Relaxed crystal structures

Pt5S4 (P21/c), relaxed in r2SCAN:
{"group": "P2_1/c", "cell": {"a": 6.437, "b": 4.484, "c": 10.738, "beta": 101.64}, "sites": [["Pt", "2a", 0, 0, 0], ["Pt", "4e", 0.2236, 0.158, 0.6779], ["Pt", "4e", 0.3328, 0.6733, 0.9999], ["S", "4e", 0.0884, 0.1332, 0.3635], ["S", "4e", 0.4923, 0.5416, 0.3561]]}

NdPt5 (P6/mmm), relaxed in r2SCAN:
{"group": "P6/mmm", "cell": {"a": 5.375, "c": 4.415}, "sites": [["Nd", "1a", 0, 0, 0], ["Pt", "2c", "1/3", "2/3", 0], ["Pt", "3g", 0.5, 0, 0.5]]}

PrPt3B (P4mm), relaxed in r2SCAN:
{"group": "P4mm", "cell": {"a": 4.036, "c": 5.092}, "sites": [["Pr", "1a", 0, 0, 0], ["Pt", "1b", 0.5, 0.5, 0.116], ["Pt", "2c", 0.5, 0, 0.5165], ["B", "1b", 0.5, 0.5, 0.7028]]}

NdPt (Cmcm), relaxed in r2SCAN:
{"group": "Cmcm", "cell": {"a": 3.915, "b": 10.85, "c": 4.538}, "sites": [["Nd", "4c", 0, 0.1372, 0.25], ["Pt", "4c", 0, 0.4124, 0.25]]}

CePtZn (Pnma), relaxed in r2SCAN:
{"group": "Pnma", "cell": {"a": 7.047, "b": 4.337, "c": 8.084}, "sites": [["Ce", "4c", 0.0327, 0.25, 0.1934], ["Pt", "4c", 0.2642, 0.25, 0.8889], ["Zn", "4c", 0.1477, 0.25, 0.5675]]}
